Relaxed structures: 4H SiC(0001)A on P-3m1 SrMg2N2(0001)

4 cells of SiC(0001)A on 3 of SrMg2N2(0001), with [2-1-10] along [1-100]; the film is strained by +1.5% and +1.5% in the plane and −0.3% along its normal. The learned potential PET-MAD placed the film on the substrate, for up to three pairs of terminations. DFT then relaxed up to 6 Å on each side of the interface, with the rest of the substrate held and the rest of the film rigid, and the same atoms of each slab alone.

The interface (40 C, 18 Mg, 18 N, 40 Si and 9 Sr atoms), relaxed in r2SCAN+rVV10:
125
Lattice="0 6.24 0 -5.404 -3.12 0 0 0 57.6" pbc="T T F"
Mg -3.603 -2.079 7.103
Mg -1.802 1.041 7.103
Mg -0.001 4.161 7.103
N -1.802 -1.041 7.687
N -3.603 2.079 7.687
N 0 2.079 7.687
Sr -5.395 -3.114 9.456
Sr -3.594 0.006 9.456
Sr -1.792 3.126 9.456
N -5.402 1.04 11.247
N -1.799 1.04 11.247
N -3.601 4.16 11.247
Mg -1.801 -1.04 11.797
Mg -3.603 2.08 11.797
Mg 0 2.08 11.797
Mg -3.603 -2.08 13.451
Mg -1.801 1.04 13.451
Mg 0 4.16 13.451
N -1.801 -1.04 14.012
N -3.603 2.08 14.012
N 0 2.08 14.012
Sr -3.603 0 15.791
Sr 0 0 15.791
Sr -1.801 3.12 15.791
N -3.603 -2.08 17.569
N -1.801 1.04 17.569
N 0 4.16 17.569
Mg -1.801 -1.04 18.131
Mg -3.603 2.08 18.131
Mg 0 2.08 18.131
Mg -1.764 1.068 19.815
Mg -3.586 4.107 19.783
Mg -0.043 4.194 19.782
N -5.386 -1.033 20.343
N -1.82 -1.037 20.35
N -3.619 2.063 20.345
Sr -3.597 0.01 21.871
Sr -5.331 -3.003 22.267
Sr -1.653 3.127 22.314
N -1.961 0.956 23.427
N -3.314 3.824 24.244
N -0.13 4.512 24.178
Mg -1.974 -0.823 24.327
Mg -3.557 1.802 24.321
Mg -0.357 1.791 25.551
Si -3.05 3.587 26.017
Si -0.266 4.713 25.973
C -1.181 0.071 26.51
Si -2.96 0.243 26.522
C -3.881 1.852 26.588
C -1.322 3.384 26.605
C -3.929 -1.216 26.707
Si -1.255 3.352 28.447
Si -3.957 -1.287 28.544
Si -1.201 0.195 28.465
Si -3.929 1.825 28.541
C -4.858 0.272 29.127
C -2.122 1.773 29.098
C -4.831 3.369 29.119
C -2.139 4.91 29.147
Si -4.847 0.248 31.02
Si -2.129 1.793 31.009
Si -4.841 3.361 31.029
Si -2.132 4.918 31.017
C -3.938 -1.32 31.639
C -1.236 0.24 31.639
C -3.938 1.8 31.639
C -1.236 3.36 31.639
Si -3.941 -1.32 33.529
Si -1.239 0.24 33.529
Si -3.941 1.8 33.529
Si -1.239 3.36 33.529
C -3.041 0.24 34.142
C -0.339 1.8 34.142
C -3.041 3.36 34.142
C -0.339 4.92 34.142
Si -3.041 0.241 36.037
Si -0.339 1.801 36.037
Si -3.041 3.361 36.037
Si -0.339 4.921 36.037
C -3.941 -1.318 36.658
C -1.239 0.242 36.658
C -3.941 1.802 36.658
C -1.239 3.362 36.658
Si -3.939 -1.318 38.547
Si -1.238 0.242 38.547
Si -3.939 1.802 38.547
Si -1.238 3.362 38.547
C -4.84 0.242 39.159
C -2.138 1.802 39.159
C -4.84 3.362 39.159
C -2.138 4.922 39.159
Si -4.838 0.24 41.055
Si -2.136 1.8 41.055
Si -4.838 3.36 41.055
Si -2.136 4.92 41.055
C -3.938 -1.32 41.676
C -1.236 0.24 41.676
C -3.938 1.8 41.676
C -1.236 3.36 41.676
Si -3.941 -1.32 43.566
Si -1.239 0.24 43.566
Si -3.941 1.8 43.566
Si -1.239 3.36 43.566
C -3.041 0.24 44.178
C -0.339 1.8 44.178
C -3.041 3.36 44.178
C -0.339 4.92 44.178
Si -3.024 0.208 46.071
Si -0.341 1.798 46.118
Si -3.026 3.387 46.072
Si -0.374 4.917 46.072
C -3.943 1.796 46.511
C -3.949 -1.321 46.736
C -1.237 0.244 46.735
C -1.238 3.353 46.736
Si -3.94 1.802 48.3
Si -3.926 -1.319 48.76
Si -1.251 0.227 48.76
Si -1.25 3.374 48.759
C -2.142 4.92 49.086
C -4.782 0.348 49.195
C -2.266 1.8 49.195
C -4.782 3.255 49.191
Si -3.95 1.794 50.516

The strained slab of 4H SiC(0001)A alone (40 C and 40 Si atoms), relaxed in r2SCAN+rVV10:
80
Lattice="0 6.24 0 -5.404 -3.12 0 0 0 38.4" pbc="T T F"
Si -3.006 0.194 7.112
Si -3.009 3.415 7.111
Si -0.396 4.926 7.112
C -3.908 -1.315 7.355
C -1.251 0.22 7.36
C -3.939 1.804 7.378
C -1.252 3.391 7.355
Si -3.954 -1.314 9.242
Si -1.227 0.262 9.242
Si -1.228 3.352 9.242
Si -3.938 1.806 9.348
C -4.84 0.244 9.887
C -2.135 1.807 9.888
C -4.839 3.368 9.888
C -2.136 4.927 9.908
Si -4.841 0.242 11.796
Si -2.131 1.807 11.797
Si -4.841 3.371 11.797
Si -2.136 4.927 11.78
C -3.937 -1.313 12.41
C -1.235 0.247 12.41
C -3.937 1.807 12.41
C -1.235 3.367 12.41
Si -3.941 -1.313 14.3
Si -1.239 0.247 14.3
Si -3.941 1.807 14.3
Si -1.239 3.367 14.3
C -3.041 0.246 14.913
C -0.339 1.806 14.913
C -3.041 3.366 14.913
C -0.339 4.926 14.913
Si -3.041 0.248 16.808
Si -0.339 1.808 16.808
Si -3.041 3.368 16.808
Si -0.339 4.928 16.808
C -3.941 -1.311 17.429
C -1.239 0.249 17.429
C -3.941 1.809 17.429
C -1.239 3.369 17.429
Si -3.939 -1.312 19.318
Si -1.237 0.248 19.318
Si -3.939 1.808 19.318
Si -1.237 3.368 19.318
C -4.839 0.249 19.93
C -2.137 1.809 19.93
C -4.839 3.369 19.93
C -2.137 4.929 19.93
Si -4.838 0.247 21.826
Si -2.135 1.807 21.826
Si -4.838 3.367 21.826
Si -2.135 4.927 21.826
C -3.937 -1.313 22.447
C -1.235 0.247 22.447
C -3.937 1.807 22.447
C -1.235 3.367 22.447
Si -3.941 -1.313 24.337
Si -1.239 0.247 24.337
Si -3.941 1.807 24.337
Si -1.239 3.367 24.337
C -3.041 0.246 24.949
C -0.339 1.806 24.949
C -3.041 3.366 24.949
C -0.339 4.926 24.949
Si -3.024 0.214 26.842
Si -3.025 3.394 26.843
Si -0.374 4.924 26.843
Si -0.34 1.805 26.889
C -3.943 1.803 27.282
C -3.949 -1.314 27.507
C -1.237 0.25 27.506
C -1.238 3.36 27.506
Si -3.94 1.808 29.071
Si -3.926 -1.312 29.53
Si -1.25 0.233 29.531
Si -1.249 3.381 29.53
C -2.141 4.926 29.857
C -4.782 0.355 29.966
C -2.265 1.807 29.966
C -4.782 3.262 29.962
Si -3.95 1.801 31.287

The interface (40 C, 18 Mg, 18 N, 40 Si and 9 Sr atoms), relaxed in r2SCAN+rVV10:
125
Lattice="0 6.24 0 -5.404 -3.12 0 0 0 57.6" pbc="T T F"
Mg -3.603 -2.079 7.077
Mg -1.802 1.041 7.077
Mg -0.001 4.161 7.077
N -1.802 -1.041 7.661
N -3.603 2.079 7.661
N 0 2.079 7.661
Sr -5.395 -3.114 9.43
Sr -3.594 0.006 9.43
Sr -1.792 3.126 9.43
N -5.402 1.04 11.221
N -1.799 1.04 11.221
N -3.601 4.16 11.221
Mg -1.801 -1.04 11.771
Mg -3.603 2.08 11.771
Mg 0 2.08 11.771
Mg -3.603 -2.08 13.425
Mg -1.801 1.04 13.425
Mg 0 4.16 13.425
N -1.801 -1.04 13.986
N -3.603 2.08 13.986
N 0 2.08 13.986
Sr -3.603 0 15.765
Sr 0 0 15.765
Sr -1.801 3.12 15.765
N -3.603 -2.08 17.543
N -1.801 1.04 17.543
N 0 4.16 17.543
Mg -1.801 -1.04 18.105
Mg -3.603 2.08 18.105
Mg 0 2.08 18.105
Mg -3.603 -2.08 19.762
Mg -1.802 1.039 19.766
Mg 0 4.16 19.765
N -1.802 -1.04 20.325
N -3.603 2.081 20.324
N 0 2.08 20.325
Sr -3.605 0.037 22.103
Sr -1.767 3.101 22.097
Sr -0.034 6.22 22.1
N -1.804 1.041 23.666
N -0.002 4.161 23.68
N -3.611 -2.07 24.347
Mg -1.183 -0.673 24.818
Mg -3.597 1.361 24.818
Mg -0.629 2.435 24.818
C -3.612 -2.086 25.539
Si -0.929 -0.495 27.43
Si -3.583 1.048 27.431
Si -0.919 2.575 27.43
Si -3.611 -2.079 27.585
C -4.503 -0.519 28.087
C -1.81 1.043 28.127
C -4.517 2.609 28.089
C -1.815 4.155 28.088
Si -4.506 -0.519 29.987
Si -1.81 1.043 29.989
Si -4.514 2.607 29.988
Si -1.813 4.159 29.987
C -2.709 -0.519 30.61
C -0.007 1.045 30.61
C -2.713 2.603 30.61
C -0.009 4.162 30.59
Si -2.71 -0.516 32.499
Si -0.008 1.044 32.499
Si -2.71 2.604 32.499
Si -0.008 4.164 32.499
C -4.511 -0.517 33.12
C -1.809 1.043 33.12
C -4.511 2.603 33.12
C -1.809 4.163 33.12
Si -4.515 -0.516 35.01
Si -1.813 1.044 35.01
Si -4.515 2.604 35.01
Si -1.813 4.164 35.01
C -3.615 -2.077 35.623
C -0.913 -0.517 35.623
C -3.615 1.043 35.623
C -0.913 2.603 35.623
Si -3.615 -2.075 37.518
Si -0.913 -0.515 37.518
Si -3.615 1.045 37.518
Si -0.913 2.605 37.518
C -4.515 -0.514 38.139
C -1.813 1.046 38.139
C -4.515 2.606 38.139
C -1.813 4.166 38.139
Si -4.513 -0.515 40.028
Si -1.811 1.045 40.028
Si -4.513 2.605 40.028
Si -1.811 4.165 40.028
C -2.711 -0.514 40.64
C -0.009 1.046 40.64
C -2.711 2.606 40.64
C -0.009 4.166 40.64
Si -2.71 -0.516 42.536
Si -0.008 1.044 42.536
Si -2.71 2.604 42.536
Si -0.008 4.164 42.536
C -4.511 -0.517 43.157
C -1.809 1.043 43.157
C -4.511 2.603 43.157
C -1.809 4.163 43.157
Si -4.515 -0.516 45.047
Si -1.813 1.044 45.047
Si -4.515 2.604 45.047
Si -1.813 4.164 45.047
C -3.615 -2.077 45.659
C -0.913 -0.517 45.659
C -3.615 1.043 45.659
C -0.913 2.603 45.659
Si -3.602 -2.078 47.558
Si -0.921 -0.53 47.558
Si -3.615 1.042 47.551
Si -0.921 2.614 47.558
C -1.815 4.162 48.148
C -4.529 -0.538 48.157
C -1.791 1.043 48.157
C -4.529 2.623 48.158
Si -4.408 -0.317 50.057
Si -2.046 1.046 50.058
Si -4.396 2.394 50.052
Si -1.818 4.165 50.128
C -2.704 -0.54 50.541
C -2.701 2.63 50.55
C -0.047 4.165 50.546

The strained slab of 4H SiC(0001)A alone (40 C and 40 Si atoms), relaxed in r2SCAN+rVV10:
80
Lattice="0 6.24 0 -5.404 -3.12 0 0 0 38.4" pbc="T T F"
C -2.709 2.599 7.092
Si -3.509 1.216 8.15
Si -1.113 2.597 8.151
Si -3.509 3.98 8.151
C -4.511 -0.522 8.5
Si -0.91 -0.523 8.705
C -1.797 1.013 8.964
C -4.541 2.597 8.965
C -1.796 4.181 8.966
Si -4.512 -0.524 10.652
Si -1.811 1.036 10.826
Si -4.515 2.596 10.826
Si -1.811 4.157 10.827
C -2.73 -0.523 11.389
C 0 1.053 11.389
C -2.713 2.596 11.412
C 0 4.138 11.39
Si -2.711 -0.525 13.296
Si -0.009 1.035 13.296
Si -2.711 2.595 13.296
Si -0.009 4.155 13.296
C -4.513 -0.525 13.917
C -1.811 1.035 13.917
C -4.513 2.595 13.917
C -1.811 4.155 13.917
Si -4.517 -0.525 15.807
Si -1.815 1.035 15.807
Si -4.517 2.595 15.807
Si -1.815 4.155 15.807
C -3.617 -2.085 16.42
C -0.915 -0.525 16.42
C -3.617 1.035 16.42
C -0.915 2.595 16.42
Si -3.617 -2.083 18.315
Si -0.915 -0.523 18.315
Si -3.617 1.037 18.315
Si -0.915 2.597 18.315
C -4.517 -0.523 18.936
C -1.815 1.037 18.936
C -4.517 2.597 18.936
C -1.815 4.157 18.936
Si -4.515 -0.523 20.826
Si -1.813 1.037 20.826
Si -4.515 2.597 20.826
Si -1.813 4.157 20.826
C -2.713 -0.523 21.437
C -0.011 1.037 21.437
C -2.713 2.597 21.437
C -0.011 4.157 21.437
Si -2.711 -0.525 23.333
Si -0.009 1.035 23.333
Si -2.711 2.595 23.333
Si -0.009 4.155 23.333
C -4.513 -0.525 23.954
C -1.811 1.035 23.954
C -4.513 2.595 23.954
C -1.811 4.155 23.954
Si -4.517 -0.525 25.844
Si -1.815 1.035 25.844
Si -4.517 2.595 25.844
Si -1.815 4.155 25.844
C -3.617 -2.085 26.456
C -0.915 -0.525 26.456
C -3.617 1.035 26.456
C -0.915 2.595 26.456
Si -3.617 1.033 28.348
Si -0.923 2.605 28.355
Si -3.604 4.153 28.355
Si -0.923 5.702 28.355
C -1.816 4.154 28.946
C -4.531 -0.546 28.954
C -1.793 1.034 28.954
C -4.53 2.615 28.955
Si -4.398 2.385 30.849
Si -4.41 -0.325 30.854
Si -2.048 1.038 30.855
Si -1.82 4.156 30.925
C -2.706 -0.548 31.338
C -2.703 2.621 31.347
C -0.049 4.156 31.343

The interface (40 C, 18 Mg, 18 N, 40 Si and 9 Sr atoms), relaxed in r2SCAN+rVV10:
125
Lattice="0 6.24 0 -5.404 -3.12 0 0 0 57.6" pbc="T T F"
Mg -3.603 -2.079 7.066
Mg -1.802 1.041 7.066
Mg -0.001 4.161 7.066
N -1.802 -1.041 7.651
N -3.603 2.079 7.651
N 0 2.079 7.651
Sr -5.395 -3.114 9.42
Sr -3.594 0.006 9.42
Sr -1.792 3.126 9.42
N -5.402 1.04 11.211
N -1.799 1.04 11.211
N -3.601 4.16 11.211
Mg -1.801 -1.04 11.761
Mg -3.603 2.08 11.761
Mg 0 2.08 11.761
Mg -3.603 -2.08 13.415
Mg -1.801 1.04 13.415
Mg 0 4.16 13.415
N -1.801 -1.04 13.976
N -3.603 2.08 13.976
N 0 2.08 13.976
Sr -3.603 0 15.755
Sr 0 0 15.755
Sr -1.801 3.12 15.755
N -3.603 -2.08 17.533
N -1.801 1.04 17.533
N 0 4.16 17.533
Mg -1.801 -1.04 18.094
Mg -3.603 2.08 18.094
Mg 0 2.08 18.094
Mg -3.603 -2.08 19.753
Mg -1.802 1.041 19.752
Mg -0.001 4.161 19.752
N -1.802 -1.039 20.316
N -3.603 2.081 20.316
N -0.001 2.081 20.316
Sr -3.568 -0.018 22.085
Sr -0.003 0.043 22.088
Sr -1.838 3.1 22.087
N -3.606 -2.076 23.658
N -1.804 1.044 23.671
N -0.006 4.168 24.37
Mg -5.401 -1.764 24.81
Mg -2.44 -0.676 24.811
Mg -2.978 2.453 24.81
C -0.01 4.168 25.561
Si -5.388 -2.062 27.422
Si -2.721 -0.534 27.421
Si -2.731 2.633 27.421
Si -0.011 4.171 27.606
C -3.613 -2.068 28.121
C -0.906 -0.504 28.089
C -3.613 1.045 28.089
C -0.918 2.615 28.09
Si -3.614 -2.068 29.991
Si -0.911 -0.503 29.998
Si -3.609 1.049 29.998
Si -0.917 2.61 29.998
C -2.71 -0.507 30.621
C -0.013 1.054 30.621
C -2.714 2.609 30.621
C -0.011 4.172 30.62
Si -2.713 -0.508 32.509
Si -0.011 1.052 32.509
Si -2.713 2.612 32.509
Si -0.011 4.172 32.509
C -4.515 -0.509 33.121
C -1.813 1.052 33.121
C -4.515 2.611 33.121
C -1.813 4.171 33.121
Si -4.515 -0.507 35.017
Si -1.813 1.053 35.017
Si -4.515 2.613 35.017
Si -1.813 4.173 35.017
C -2.713 -0.506 35.637
C -0.011 1.054 35.637
C -2.713 2.614 35.637
C -0.011 4.174 35.637
Si -2.711 -0.507 37.527
Si -0.009 1.053 37.527
Si -2.711 2.613 37.527
Si -0.009 4.173 37.527
C -3.611 -2.066 38.138
C -0.909 -0.506 38.138
C -3.611 1.054 38.138
C -0.909 2.614 38.138
Si -3.61 -2.068 40.034
Si -0.908 -0.508 40.034
Si -3.61 1.052 40.034
Si -0.908 2.612 40.034
C -2.709 -0.508 40.655
C -0.007 1.052 40.655
C -2.709 2.612 40.655
C -0.007 4.172 40.655
Si -2.713 -0.508 42.545
Si -0.011 1.052 42.545
Si -2.713 2.612 42.545
Si -0.011 4.172 42.545
C -4.515 -0.509 43.157
C -1.813 1.052 43.157
C -4.515 2.611 43.157
C -1.813 4.171 43.157
Si -4.515 -0.507 45.053
Si -1.813 1.053 45.053
Si -4.515 2.613 45.053
Si -1.813 4.173 45.053
C -2.713 -0.506 45.674
C -0.011 1.054 45.674
C -2.713 2.614 45.674
C -0.011 4.174 45.674
Si -2.714 -0.508 47.568
Si -0.022 1.069 47.571
Si -2.694 2.612 47.572
Si -0.021 4.156 47.571
C -0.912 2.613 48.141
C -3.607 -2.052 48.152
C -0.93 -0.507 48.152
C -3.605 1.038 48.152
Si -3.722 1.233 50.06
Si -0.914 2.612 50.117
Si -3.729 3.98 50.055
Si -0.69 5.732 50.052
C -0.028 1.075 50.545
C -2.689 2.61 50.539
C -0.026 4.148 50.542

The strained slab of 4H SiC(0001)A alone (40 C and 40 Si atoms), relaxed in r2SCAN+rVV10:
80
Lattice="0 6.24 0 -5.404 -3.12 0 0 0 38.4" pbc="T T F"
C -4.52 2.617 7.076
Si -5.313 -2.251 8.137
Si -5.313 1.245 8.137
Si -2.936 2.616 8.138
C -0.918 2.616 8.5
Si -2.72 -0.504 8.744
C -3.606 -2.039 8.968
C -0.947 -0.504 8.968
C -3.606 1.032 8.968
Si -0.919 2.616 10.647
Si -3.626 -2.074 10.838
Si -0.907 -0.504 10.838
Si -3.626 1.066 10.838
C -0.026 1.07 11.401
C -2.703 2.616 11.401
C -0.026 4.162 11.401
C -2.72 -0.504 11.45
Si -2.719 -0.504 13.31
Si -0.017 1.056 13.31
Si -2.719 2.616 13.31
Si -0.017 4.176 13.31
C -4.521 -0.504 13.922
C -1.819 1.056 13.922
C -4.521 2.616 13.922
C -1.819 4.176 13.922
Si -4.521 -0.502 15.818
Si -1.819 1.058 15.818
Si -4.521 2.618 15.818
Si -1.819 4.178 15.818
C -2.72 -0.502 16.438
C -0.018 1.058 16.438
C -2.72 2.618 16.438
C -0.018 4.178 16.438
Si -2.717 -0.502 18.328
Si -0.015 1.058 18.328
Si -2.717 2.618 18.328
Si -0.015 4.178 18.328
C -3.618 -2.062 18.939
C -0.916 -0.502 18.939
C -3.618 1.058 18.939
C -0.916 2.618 18.939
Si -3.616 -2.064 20.835
Si -0.914 -0.504 20.835
Si -3.616 1.056 20.835
Si -0.914 2.616 20.835
C -2.716 -0.504 21.456
C -0.013 1.056 21.456
C -2.716 2.616 21.456
C -0.013 4.176 21.456
Si -2.719 -0.504 23.346
Si -0.017 1.056 23.346
Si -2.719 2.616 23.346
Si -0.017 4.176 23.346
C -4.521 -0.504 23.959
C -1.819 1.056 23.959
C -4.521 2.616 23.959
C -1.819 4.176 23.959
Si -4.521 -0.502 25.854
Si -1.819 1.058 25.854
Si -4.521 2.618 25.854
Si -1.819 4.178 25.854
C -2.72 -0.502 26.474
C -0.018 1.058 26.474
C -2.72 2.618 26.474
C -0.018 4.178 26.474
Si -2.72 -0.503 28.369
Si -0.029 1.073 28.372
Si -2.7 2.617 28.373
Si -0.028 4.16 28.372
C -0.918 2.617 28.942
C -3.613 -2.048 28.953
C -0.936 -0.503 28.953
C -3.611 1.042 28.953
Si -3.728 1.237 30.861
Si -0.92 2.616 30.918
Si -3.735 3.985 30.856
Si -0.696 5.736 30.853
C -0.034 1.079 31.346
C -2.695 2.614 31.34
C -0.032 4.152 31.343
